Relaxed structures from a DFT study of these cases:
- Al vacancy in Al5W (P6322)
- interstitial W in Al5W (P6322)
- W on Al's site in Al5W (P6322)
- interstitial Al in Al5W (P6322)
- W vacancy in Al5W (P6322)
- Al on W's site in Al5W (P6322)

They can include metastable forms and reference structures, such as a clean host or a free molecule. Learned potentials proposed many of the starting structures, and made any amorphous part.

A periodic cell (Al179W36), relaxed in r2SCAN:
215
Lattice="14.607 0 0 -7.3035 12.65 0 0 0 17.6692" pbc="T T T"
Al 3.227 0.001 0.004
Al 8.102 0 0.003
Al 12.975 0.002 0.012
Al 0.818 1.413 0.012
Al 5.69 1.418 0.002
Al 10.567 1.419 0.007
Al -1.614 2.795 0.004
Al 3.249 2.789 0.007
Al 8.126 2.796 0
Al 0.794 4.214 0.003
Al 5.662 4.215 0
Al 10.534 4.219 0.002
Al -1.615 5.637 -0.001
Al 3.253 5.633 0.003
Al 8.123 5.639 0
Al -4.051 7.017 0.003
Al 0.817 7.011 0.001
Al 5.686 7.014 0.002
Al -1.641 8.437 0.001
Al 3.23 8.433 -0.001
Al 8.095 8.442 0.007
Al -4.052 9.855 0.003
Al 0.824 9.852 0.001
Al 5.691 9.855 0.004
Al -1.615 11.23 -0.001
Al 3.257 11.231 0.003
Al 8.118 11.236 0.012
Al 9.746 0.002 2.221
Al 2.423 1.39 2.225
Al 7.307 1.404 2.209
Al 12.192 1.404 2.225
W -0.001 2.811 2.215
W 4.87 2.81 2.206
W 9.738 2.812 2.206
Al -2.431 4.219 2.217
Al 2.433 4.209 2.221
Al 7.304 4.217 2.209
Al -0.002 5.618 2.213
Al 4.866 5.62 2.209
Al 9.738 5.626 2.209
W -2.432 7.03 2.204
W 2.431 7.029 2.204
W 7.302 7.027 2.206
Al 0 8.433 2.211
Al 4.865 8.435 2.217
Al 9.732 8.439 2.221
Al -2.437 9.843 2.213
Al 2.439 9.839 2.213
Al 7.295 9.857 2.225
W -4.868 11.245 2.215
W 0.001 11.241 2.204
W 4.869 11.243 2.215
Al -2.434 12.646 2.217
Al 0 0 2.27
Al 11.397 0.003 4.432
Al 4.058 1.417 4.411
Al 8.929 1.42 4.421
Al 1.608 2.778 4.432
Al 6.488 2.795 4.415
Al 11.351 2.806 4.411
Al -0.79 4.191 4.431
Al 4.069 4.208 4.421
Al 8.943 4.222 4.415
Al -3.254 5.642 4.416
Al 1.614 5.633 4.418
Al 6.48 5.634 4.415
Al -0.82 7.008 4.417
Al 4.044 7.011 4.416
Al 8.913 7.023 4.421
Al -3.232 8.435 4.418
Al 1.645 8.436 4.417
Al 6.501 8.427 4.411
Al -0.825 9.856 4.417
Al 4.069 9.871 4.431
Al 8.905 9.869 4.432
Al -3.28 11.239 4.431
Al 1.618 11.232 4.418
Al -0.79 12.647 4.416
Al 1.589 0.003 4.508
Al 13.81 1.375 4.508
Al 6.511 11.272 4.508
Al 4.868 0 6.625
Al 9.739 0 6.627
W 7.304 1.406 6.626
W 2.527 1.459 6.626
W 12.08 1.459 6.626
Al 0 2.729 6.626
Al 4.875 2.814 6.626
Al 9.732 2.814 6.626
Al -2.434 4.216 6.625
Al 2.434 4.216 6.627
Al 7.304 4.217 6.626
W 0 5.615 6.626
W 4.87 5.622 6.626
W 9.737 5.622 6.626
Al -2.435 7.028 6.626
Al 2.435 7.028 6.626
Al 7.304 7.021 6.626
Al -4.869 8.434 6.627
Al 0 8.433 6.626
Al 4.869 8.434 6.625
W 7.304 9.733 6.626
W -2.441 9.842 6.626
W 2.441 9.842 6.626
Al 0 11.245 6.626
Al -4.94 11.286 6.626
Al 4.94 11.286 6.626
Al 13.018 0.003 8.744
Al 0.797 1.375 8.744
Al 8.096 11.272 8.744
Al 3.21 0.003 8.82
Al 5.678 1.42 8.831
Al 10.549 1.417 8.841
Al 3.256 2.806 8.841
Al 8.119 2.795 8.837
Al 12.999 2.778 8.82
Al 0.79 4.191 8.821
Al 5.664 4.222 8.837
Al 10.538 4.208 8.831
Al -1.614 5.633 8.834
Al 3.254 5.642 8.836
Al 8.127 5.634 8.837
Al -4.044 7.011 8.836
Al 0.82 7.008 8.835
Al 5.694 7.023 8.831
Al -1.645 8.436 8.835
Al 3.232 8.435 8.834
Al 8.106 8.427 8.841
Al -4.069 9.871 8.821
Al 0.825 9.856 8.835
Al 5.702 9.869 8.82
Al -1.618 11.232 8.834
Al 3.28 11.239 8.821
Al 0.79 12.647 8.836
Al 0 0 10.982
Al 4.861 0.002 11.031
Al 2.415 1.404 11.027
Al 7.3 1.404 11.043
Al 12.184 1.39 11.027
W 0.001 2.811 11.037
W 4.869 2.812 11.046
W 9.737 2.81 11.046
Al 2.431 4.219 11.035
Al 7.304 4.217 11.042
Al 12.174 4.209 11.031
Al 0.002 5.618 11.039
Al 4.869 5.626 11.043
Al 9.741 5.62 11.043
W -2.431 7.029 11.048
W 2.432 7.03 11.048
W 7.305 7.027 11.046
Al -4.865 8.435 11.035
Al 0 8.433 11.04
Al 4.875 8.439 11.031
Al -2.439 9.839 11.039
Al 2.437 9.843 11.039
Al 7.312 9.857 11.027
W -4.869 11.243 11.037
W -0.001 11.241 11.048
W 4.868 11.245 11.037
Al 2.434 12.646 11.035
Al 1.632 0.002 13.24
Al 6.505 0 13.249
Al 11.38 0.001 13.248
Al 4.04 1.419 13.245
Al 8.917 1.418 13.249
Al 13.789 1.413 13.24
Al 1.614 2.795 13.248
Al 11.358 2.789 13.245
Al -0.794 4.214 13.249
Al 4.073 4.219 13.249
Al -3.253 5.633 13.249
Al 4.051 7.017 13.249
Al 8.921 7.014 13.249
Al 6.512 8.442 13.245
Al -5.691 9.855 13.248
Al 4.052 9.855 13.249
Al -3.257 11.231 13.249
Al 6.489 11.236 13.24
Al 6.481 2.796 13.252
Al 8.945 4.215 13.252
Al 1.615 5.637 13.252
Al 6.484 5.639 13.252
Al -0.817 7.011 13.251
Al -3.23 8.433 13.252
Al 1.641 8.437 13.251
Al -0.824 9.852 13.251
Al 1.615 11.23 13.252
Al 0 0 15.461
Al 4.866 0 15.459
Al 9.741 0 15.462
W 2.435 1.406 15.461
W 7.304 1.404 15.461
W 12.172 1.406 15.461
Al 0 2.806 15.461
Al 4.866 2.809 15.461
Al 9.741 2.809 15.461
Al -2.433 4.214 15.459
Al 2.433 4.214 15.462
Al 7.304 4.217 15.461
W 0 5.621 15.461
W 4.868 5.623 15.461
W 9.739 5.623 15.461
Al -2.435 7.027 15.461
Al 2.435 7.027 15.461
Al 7.304 7.032 15.461
Al -4.871 8.436 15.462
Al 0 8.433 15.461
Al 4.871 8.436 15.459
W -2.435 9.839 15.461
W 2.435 9.839 15.461
W 7.304 9.839 15.461
Al -4.873 11.247 15.461
Al 0 11.245 15.461
Al 4.873 11.247 15.461

A periodic cell (Al179W36), relaxed in r2SCAN:
215
Lattice="14.607 0 0 -7.3035 12.65 0 0 0 17.6692" pbc="T T T"
Al 3.225 0.006 0.005
Al 12.97 0.002 0.008
Al 0.818 1.419 0.015
Al 5.691 1.42 0
Al 10.565 1.421 0.005
Al -1.614 2.799 0.015
Al 3.251 2.798 0.008
Al 8.128 2.797 0
Al 0.797 4.215 0.015
Al 5.664 4.217 0
Al 10.542 4.219 0.009
Al -1.614 5.634 0.008
Al 3.251 5.628 0.009
Al 8.128 5.638 0.002
Al -4.049 7.013 0
Al 0.817 7.007 0.005
Al 5.687 7.009 0.002
Al -1.641 8.435 0
Al 3.227 8.429 0
Al 8.095 8.437 0.002
Al -4.052 9.857 0
Al 5.689 9.854 0
Al 3.254 11.228 0
Al 8.117 11.237 0.009
Al 4.87 0 2.211
Al 9.738 -0.001 2.211
Al 2.432 1.413 2.225
Al 7.308 1.405 2.207
Al 12.18 1.404 2.225
W 0 2.811 2.242
W 4.876 2.812 2.206
W 9.742 2.811 2.211
Al 7.307 4.219 2.211
Al -0.005 5.616 2.225
Al 4.864 5.615 2.213
Al 9.747 5.622 2.213
W -2.438 7.033 2.206
W 2.433 7.025 2.211
W 7.304 7.028 2.208
Al -0.001 8.434 2.211
Al 4.869 8.429 2.211
Al 9.734 8.436 2.211
Al -2.436 9.843 2.207
Al 2.432 9.835 2.207
Al 7.299 9.847 2.213
W -4.871 11.248 2.211
W 0 11.244 2.2
W 4.866 11.238 2.206
Al -0.01 0.014 2.252
Al -2.417 4.218 2.252
Al 2.427 4.201 2.252
Al 1.643 0.005 4.436
Al 6.514 -0.001 4.413
Al 4.066 1.42 4.413
Al 8.928 1.42 4.422
Al 6.488 2.797 4.415
Al 11.356 2.791 4.436
Al 4.06 4.203 4.434
Al 8.951 4.217 4.419
Al -3.235 5.631 4.434
Al 1.608 5.637 4.436
Al 6.479 5.637 4.419
Al -0.828 7.028 4.413
Al 4.045 7.006 4.419
Al 8.92 7.009 4.419
Al -3.232 8.437 4.415
Al 1.635 8.424 4.422
Al 6.511 8.437 4.419
Al 4.047 9.849 4.415
Al -5.693 9.86 4.419
Al -0.822 9.859 4.413
Al -3.26 11.239 4.422
Al 1.611 11.226 4.413
Al 6.479 11.25 4.434
Al 4.066 12.636 4.413
Al -0.82 1.459 4.501
Al 1.581 2.777 4.501
Al -0.761 4.197 4.501
Al 0 0.105 6.626
W 2.526 1.353 6.626
W 7.304 1.408 6.626
W 12.081 1.353 6.626
Al 4.87 2.811 6.624
Al 9.737 2.811 6.628
Al -2.343 4.164 6.626
Al 2.343 4.164 6.626
Al 7.304 4.215 6.626
W 4.861 5.618 6.626
W 9.746 5.618 6.626
W 0 5.728 6.626
Al -2.435 7.029 6.624
Al 2.435 7.029 6.628
Al 7.304 7.028 6.626
Al -4.868 8.434 6.626
Al 0 8.443 6.626
Al 4.868 8.434 6.626
W -2.436 9.838 6.626
W 2.436 9.838 6.626
W 7.304 9.848 6.626
Al -4.868 11.244 6.628
Al 0 11.244 6.626
Al 4.868 11.244 6.624
Al -2.426 12.645 6.626
Al 2.426 12.645 6.626
Al 8.093 -0.001 8.839
Al 12.964 0.005 8.816
Al 5.679 1.42 8.83
Al 10.541 1.42 8.839
Al 0.82 1.459 8.75
Al -1.581 2.777 8.75
Al 3.251 2.791 8.816
Al 8.119 2.797 8.837
Al 0.761 4.197 8.75
Al 5.656 4.217 8.833
Al 10.548 4.203 8.818
Al -1.608 5.637 8.816
Al 3.235 5.631 8.818
Al 8.128 5.637 8.833
Al -4.045 7.006 8.833
Al 0.828 7.028 8.839
Al 5.687 7.009 8.833
Al -1.635 8.424 8.83
Al 3.232 8.437 8.837
Al 8.096 8.437 8.833
Al -4.047 9.849 8.837
Al 0.822 9.859 8.839
Al 5.693 9.86 8.833
Al -6.479 11.25 8.818
Al -1.611 11.226 8.839
Al 3.26 11.239 8.83
Al -4.066 12.636 8.839
Al 0.01 0.014 11
Al 4.869 -0.001 11.041
Al 9.737 0 11.041
Al 2.427 1.404 11.027
Al 7.299 1.405 11.044
Al 12.175 1.413 11.027
W 0 2.811 11.01
W 4.865 2.811 11.041
W 9.731 2.812 11.046
Al -2.427 4.201 11
Al 2.417 4.218 11
Al 7.3 4.219 11.04
Al 0.005 5.616 11.027
Al 4.86 5.622 11.039
Al 9.743 5.615 11.039
W -2.433 7.025 11.041
W 2.438 7.033 11.046
W 7.304 7.028 11.044
Al 0.001 8.434 11.041
Al 4.873 8.436 11.04
Al 9.738 8.429 11.04
Al -2.432 9.835 11.044
Al 2.436 9.843 11.044
Al 7.308 9.847 11.039
W -4.866 11.238 11.046
W 4.871 11.248 11.041
W 0 11.244 11.052
Al 1.638 0.002 13.244
Al 11.382 0.006 13.247
Al -0.818 1.419 13.237
Al 4.042 1.421 13.247
Al 1.614 2.799 13.237
Al 11.356 2.798 13.244
Al -0.797 4.215 13.237
Al 4.065 4.219 13.243
Al 1.614 5.634 13.244
Al 6.479 5.638 13.25
Al 11.356 5.628 13.243
Al -0.817 7.007 13.247
Al 8.92 7.009 13.25
Al 6.512 8.437 13.25
Al 6.49 11.237 13.243
Al 6.508 0.001 13.254
Al 8.916 1.42 13.252
Al 6.479 2.797 13.252
Al 8.943 4.217 13.252
Al 4.049 7.013 13.252
Al -3.227 8.429 13.252
Al 1.641 8.435 13.252
Al -5.689 9.854 13.252
Al -0.82 9.852 13.254
Al 4.052 9.857 13.252
Al -3.254 11.228 13.252
Al 1.616 11.23 13.254
Al 0 0.005 15.461
Al 4.865 0.002 15.461
Al 9.742 0.002 15.461
W 2.431 1.407 15.461
W 7.304 1.407 15.461
W 12.176 1.407 15.461
Al 0 2.811 15.461
Al 4.864 2.813 15.459
Al 9.743 2.813 15.462
Al -2.43 4.214 15.461
Al 2.43 4.214 15.461
Al 7.304 4.217 15.461
W 0 5.618 15.461
W 4.868 5.621 15.461
W 9.739 5.621 15.461
Al -2.434 7.023 15.459
Al 2.434 7.023 15.462
Al 7.304 7.028 15.461
Al -4.869 8.433 15.461
Al 0 8.429 15.461
Al 4.869 8.433 15.461
W -2.435 9.838 15.461
W 2.435 9.838 15.461
W 7.304 9.84 15.461
Al -4.873 11.248 15.462
Al 0 11.244 15.461
Al 4.873 11.248 15.459
Al 8.099 0.001 17.667
Al 0.82 9.852 17.667
Al -1.616 11.23 17.667

A periodic cell (Al179W36), relaxed in r2SCAN:
215
Lattice="14.607 0 0 -7.3035 12.65 0 0 0 17.6692" pbc="T T T"
Al 8.092 0 -0.001
Al 10.578 1.419 0.007
Al -1.505 2.717 0.021
Al 0.789 4.114 0.022
Al 10.554 4.201 0.001
Al -1.607 5.615 0.01
Al 3.239 5.61 0
Al 8.125 5.629 0
Al -4.046 7.008 0.001
Al 0.821 6.981 0.007
Al 5.686 7.004 -0.001
Al -1.644 8.431 0.002
Al 3.222 8.426 0.001
Al 8.093 8.442 0
Al 5.684 9.845 0
Al 0.812 9.851 0
Al -1.639 11.24 -0.001
Al 3.265 11.23 0
Al 8.102 11.239 0
Al 5.683 12.636 0
Al 0.015 0.084 2.103
Al 4.826 0.014 2.177
Al 9.733 0.001 2.205
Al 2.341 1.431 2.154
Al 7.29 1.403 2.202
Al 12.183 1.405 2.211
W 4.858 2.814 2.201
W 9.73 2.81 2.211
Al 2.416 4.205 2.201
Al 7.292 4.216 2.2
Al 12.17 4.213 2.202
Al -0.004 5.622 2.214
Al 4.859 5.618 2.205
Al 9.737 5.62 2.207
W -2.44 7.035 2.214
W 2.433 7.031 2.213
W 7.301 7.03 2.207
Al -0.003 8.432 2.204
Al 4.864 8.43 2.209
Al 9.733 8.439 2.202
Al -2.443 9.846 2.204
Al 2.429 9.841 2.207
Al 7.297 9.86 2.204
W -0.008 11.245 2.207
W 4.847 11.236 2.22
W -4.879 11.253 2.205
W -0.033 2.862 2.289
Al 1.622 0.012 4.402
Al 6.493 0.006 4.404
Al 11.372 0.003 4.418
Al 4.016 1.42 4.386
Al 8.909 1.421 4.414
Al 13.778 1.416 4.422
Al 1.609 2.806 4.432
Al 6.471 2.795 4.412
Al 11.355 2.798 4.414
Al -0.809 4.23 4.435
Al 4.066 4.221 4.414
Al 8.937 4.217 4.416
Al 1.607 5.632 4.415
Al 6.478 5.641 4.415
Al 11.344 5.638 4.418
Al -0.824 7.02 4.42
Al 4.045 7.012 4.419
Al 8.914 7.015 4.414
Al -3.234 8.439 4.417
Al 1.638 8.436 4.419
Al 6.506 8.445 4.411
Al -5.694 9.86 4.413
Al -0.827 9.856 4.413
Al 4.047 9.856 4.42
Al -3.26 11.237 4.409
Al 1.608 11.232 4.415
Al 6.495 11.252 4.387
Al -0.002 0.001 6.614
Al 4.865 0.007 6.612
Al 9.736 0.002 6.623
W 2.433 1.408 6.625
W 7.3 1.407 6.624
W 12.167 1.408 6.631
Al -0.005 2.812 6.636
Al 4.864 2.808 6.618
Al 9.735 2.813 6.626
Al 2.434 4.222 6.625
Al 7.299 4.217 6.623
Al 12.165 4.219 6.626
W -0.002 5.628 6.631
W 4.869 5.624 6.628
W 9.733 5.626 6.628
Al -2.438 7.031 6.628
Al 2.432 7.031 6.627
Al 7.301 7.031 6.624
Al -0.002 8.438 6.625
Al 4.87 8.436 6.623
Al 9.734 8.437 6.624
W -2.437 9.842 6.625
W 2.433 9.842 6.626
W 7.301 9.842 6.622
Al -0.005 11.249 6.622
Al 4.874 11.248 6.623
Al -4.872 11.25 6.621
Al 3.231 -0.001 8.829
Al 8.099 0 8.833
Al 12.971 0.001 8.837
Al 0.819 1.419 8.835
Al 5.689 1.42 8.831
Al 10.56 1.421 8.837
Al -1.616 2.798 8.84
Al 3.254 2.797 8.832
Al 8.124 2.797 8.834
Al 0.795 4.217 8.837
Al 5.664 4.215 8.832
Al 10.533 4.218 8.839
Al -1.615 5.637 8.838
Al 3.256 5.639 8.835
Al 8.123 5.639 8.834
Al -4.05 7.014 8.836
Al 0.819 7.013 8.838
Al 5.69 7.014 8.836
Al -1.64 8.435 8.835
Al 3.23 8.435 8.833
Al 8.097 8.438 8.836
Al -4.049 9.855 8.832
Al 0.822 9.855 8.835
Al 5.69 9.856 8.835
Al -6.484 11.234 8.832
Al -1.614 11.231 8.831
Al 3.259 11.231 8.833
Al 2.438 1.402 11.034
Al 7.308 1.404 11.041
Al 12.179 1.405 11.049
W 0.003 2.811 11.044
W 4.875 2.812 11.038
W 9.742 2.81 11.044
Al 2.44 4.218 11.044
Al 7.308 4.217 11.044
Al 4.873 5.622 11.043
Al 9.744 5.62 11.047
W -2.432 7.025 11.045
W 2.436 7.029 11.041
W 7.307 7.028 11.043
Al -4.866 8.433 11.046
Al 0.003 8.43 11.047
Al 4.871 8.435 11.046
Al -2.432 9.837 11.043
Al 2.439 9.838 11.045
Al 7.304 9.845 11.046
W -4.864 11.241 11.039
W 0.006 11.242 11.041
W 4.873 11.244 11.047
Al -2.428 12.645 11.043
Al 2.44 12.649 11.045
Al 0.002 -0.001 11.055
Al -2.427 4.216 11.058
Al 0 5.617 11.051
Al 4.068 1.415 13.235
Al 1.625 2.797 13.238
Al 6.491 2.796 13.249
Al 4.05 7.009 13.25
Al 6.512 8.433 13.25
Al -5.663 12.64 13.247
Al 11.386 -0.001 13.257
Al -0.8 1.411 13.267
Al 8.925 1.419 13.252
Al 11.361 2.795 13.26
Al -0.778 4.189 13.283
Al 4.074 4.208 13.254
Al 8.95 4.212 13.256
Al -3.241 5.626 13.266
Al 1.623 5.632 13.255
Al 6.487 5.636 13.25
Al -0.815 7.001 13.257
Al 8.923 7.009 13.254
Al -3.223 8.426 13.255
Al 1.646 8.431 13.254
Al -5.683 9.85 13.251
Al -0.816 9.849 13.253
Al 4.061 9.857 13.259
Al -3.254 11.232 13.255
Al 1.618 11.227 13.255
Al 6.497 11.251 13.282
Al -0.789 12.644 13.251
W 2.495 1.403 15.38
W 7.307 9.816 15.449
W 7.313 1.405 15.455
W 12.185 1.401 15.465
Al 0.069 2.743 15.515
Al 4.87 2.808 15.455
Al 9.748 2.808 15.465
Al -2.401 4.187 15.492
Al 2.434 4.195 15.468
Al 7.304 4.214 15.465
W 0.008 5.614 15.468
W 4.873 5.623 15.457
W 9.742 5.616 15.462
Al -2.43 7.015 15.467
Al 2.436 7.017 15.464
Al 7.308 7.025 15.462
Al -4.866 8.43 15.464
Al 0.005 8.424 15.469
Al 4.869 8.428 15.46
W -2.432 9.832 15.458
W 2.438 9.837 15.462
Al -0.001 11.243 15.462
Al 4.89 11.249 15.465
Al -4.875 11.253 15.458
Al -2.437 12.646 15.467
Al 2.442 12.648 15.467
Al 0.065 0.054 15.566
Al 3.105 0.055 17.648
Al 3.169 2.74 17.647
Al 5.666 1.416 17.66
Al 8.124 2.792 17.667
Al 5.635 4.201 17.662
Al -4.06 9.871 17.663

A periodic cell (Al180W35), relaxed in r2SCAN:
215
Lattice="14.607 0 0 -7.3035 12.65 0 0 0 17.6692" pbc="T T T"
Al 8.093 0.004 0.002
Al 12.987 0.049 0.013
Al 5.677 1.426 0.001
Al 0.828 1.463 0.014
Al -1.582 2.768 0.014
Al 3.202 2.789 0.013
Al 8.113 2.799 0.001
Al 0.754 4.202 0.014
Al 5.647 4.216 -0.001
Al -1.582 5.595 0.013
Al -4.04 6.999 -0.001
Al -1.639 8.42 0.001
Al 3.237 8.441 0.001
Al -4.046 9.843 0.001
Al 0.826 9.856 0.002
Al 5.697 9.869 -0.001
Al -1.615 11.223 0.002
Al 3.266 11.237 0.001
Al 4.87 -0.001 2.209
Al 9.737 -0.001 2.209
Al 2.472 1.384 2.209
Al 7.304 1.408 2.209
Al 12.135 1.384 2.209
W 4.865 2.818 2.213
W 9.742 2.818 2.205
Al 2.47 4.237 2.209
Al 7.304 4.218 2.209
Al 12.137 4.237 2.209
Al 4.873 5.624 2.209
Al 9.734 5.624 2.209
Al 0 5.666 2.209
W -2.438 7.021 2.213
W 2.438 7.021 2.205
W 7.304 7.028 2.209
Al -4.87 8.433 2.209
Al 0 8.435 2.209
Al 4.87 8.433 2.209
Al -2.436 9.838 2.209
Al 2.436 9.838 2.209
Al 7.304 9.835 2.209
W -4.877 11.245 2.205
W 0 11.244 2.209
W 4.877 11.245 2.213
Al 7.304 12.609 2.209
Al 1.62 0.049 4.405
Al 6.514 0.004 4.415
Al 4.057 1.428 4.434
Al 8.93 1.426 4.416
Al -0.828 1.463 4.404
Al 1.582 2.768 4.404
Al 6.494 2.799 4.417
Al 11.405 2.789 4.405
Al -0.754 4.202 4.404
Al 4.096 4.212 4.429
Al 8.96 4.216 4.418
Al 1.582 5.595 4.405
Al 6.492 5.636 4.422
Al -3.262 5.658 4.429
Al -0.831 7.017 4.434
Al 4.04 6.999 4.418
Al 8.914 7.02 4.422
Al -3.237 8.441 4.417
Al 1.639 8.42 4.416
Al 6.504 8.427 4.422
Al 4.046 9.843 4.417
Al -5.697 9.869 4.418
Al -0.826 9.856 4.415
Al -3.266 11.237 4.416
Al 1.615 11.223 4.415
Al 6.469 11.213 4.429
Al 4.077 12.639 4.434
Al -0.007 0.009 6.632
Al 9.735 -0.001 6.633
W 2.45 1.402 6.646
W 7.306 1.406 6.624
W 12.161 1.394 6.646
Al 0 2.811 6.589
Al 4.876 2.813 6.635
Al 9.749 2.811 6.623
Al -2.423 4.218 6.632
Al 2.43 4.206 6.632
Al 7.31 4.216 6.626
W -0.005 5.638 6.646
W 4.866 5.619 6.627
W 9.742 5.622 6.627
Al -2.44 7.033 6.635
Al 2.429 7.018 6.623
Al 7.304 7.028 6.627
Al -4.871 8.44 6.626
Al 0.001 8.436 6.633
Al 4.865 8.428 6.626
W -2.436 9.841 6.624
W 2.434 9.837 6.624
W 7.302 9.843 6.627
Al 0 11.244 6.626
Al 4.867 11.237 6.635
Al -4.875 11.254 6.623
Al -2.432 12.648 6.633
Al 3.23 0 8.839
Al 8.095 0.001 8.838
Al 0.821 1.424 8.835
Al 5.692 1.422 8.837
Al 10.557 1.42 8.839
Al -1.611 2.794 8.835
Al 3.257 2.797 8.84
Al 8.128 2.795 8.833
Al 0.791 4.215 8.835
Al 5.665 4.218 8.836
Al 10.535 4.214 8.833
Al -1.616 5.639 8.84
Al 3.251 5.636 8.833
Al 8.126 5.639 8.834
Al 0.82 7.014 8.839
Al 5.69 7.01 8.834
Al 10.556 7.013 8.836
Al -1.643 8.435 8.837
Al 3.226 8.43 8.833
Al 8.095 8.434 8.834
Al -4.05 9.858 8.833
Al 0.822 9.856 8.838
Al 5.69 9.852 8.836
Al -6.482 11.233 8.833
Al -1.614 11.227 8.838
Al 3.255 11.227 8.837
Al 5.662 12.647 8.84
Al 0 0 11.043
Al 4.87 -0.001 11.043
Al 9.737 -0.001 11.043
Al 2.433 1.406 11.043
Al 7.304 1.408 11.043
Al 12.174 1.406 11.043
W 0 2.811 11.043
W 4.871 2.813 11.044
W 9.736 2.813 11.043
Al -2.434 4.217 11.043
Al 2.434 4.217 11.043
Al 7.304 4.216 11.043
Al 0 5.621 11.043
Al 4.869 5.622 11.043
Al 9.738 5.622 11.043
W -2.437 7.028 11.044
W 2.437 7.028 11.043
W 7.304 7.028 11.043
Al -4.868 8.434 11.043
Al 0 8.435 11.043
Al 4.868 8.434 11.043
Al -2.436 9.838 11.043
Al 2.436 9.838 11.043
Al 7.304 9.839 11.043
W -4.87 11.242 11.043
W 0 11.244 11.043
W 4.87 11.242 11.044
Al 6.512 0.001 13.249
Al 11.377 0 13.248
Al 4.05 1.42 13.248
Al 8.915 1.422 13.249
Al 11.35 2.797 13.247
Al 8.942 4.218 13.25
Al 1.616 5.639 13.247
Al -0.82 7.014 13.248
Al 4.051 7.013 13.25
Al 1.643 8.435 13.249
Al -0.822 9.856 13.249
Al 8.917 9.852 13.25
Al -3.255 11.227 13.249
Al 1.614 11.227 13.249
Al -5.662 12.647 13.247
Al -0.821 1.424 13.252
Al 1.611 2.794 13.252
Al 6.479 2.795 13.254
Al -0.791 4.215 13.252
Al 4.072 4.214 13.253
Al -3.251 5.636 13.253
Al 6.481 5.639 13.252
Al 8.917 7.01 13.252
Al -3.226 8.43 13.254
Al 6.512 8.434 13.252
Al 4.05 9.858 13.254
Al 6.482 11.233 13.253
W 2.446 1.394 15.441
W 12.157 1.402 15.441
W 0.005 5.638 15.441
Al 0.007 0.009 15.455
Al 4.872 -0.001 15.453
W 7.301 1.406 15.463
Al 0 2.811 15.497
Al 4.858 2.811 15.463
Al 9.731 2.813 15.451
Al -2.43 4.206 15.455
Al 2.423 4.218 15.455
Al 7.297 4.216 15.46
W 4.865 5.622 15.459
W 9.741 5.619 15.459
Al -2.429 7.018 15.463
Al 2.44 7.033 15.451
Al 7.304 7.028 15.459
Al -4.865 8.428 15.46
Al -0.001 8.436 15.453
Al 4.871 8.44 15.46
W -2.434 9.837 15.463
W 2.436 9.841 15.463
W 7.305 9.843 15.459
Al -4.867 11.237 15.451
Al 0 11.244 15.461
Al 4.875 11.254 15.463
Al 2.432 12.648 15.453
Al 10.55 1.428 17.653
Al 10.511 4.212 17.657
Al 8.115 5.636 17.664
Al 3.262 5.658 17.657
Al 0.831 7.017 17.653
Al 5.693 7.02 17.664
Al 8.103 8.427 17.664
Al -6.469 11.213 17.657
Al -4.077 12.639 17.653
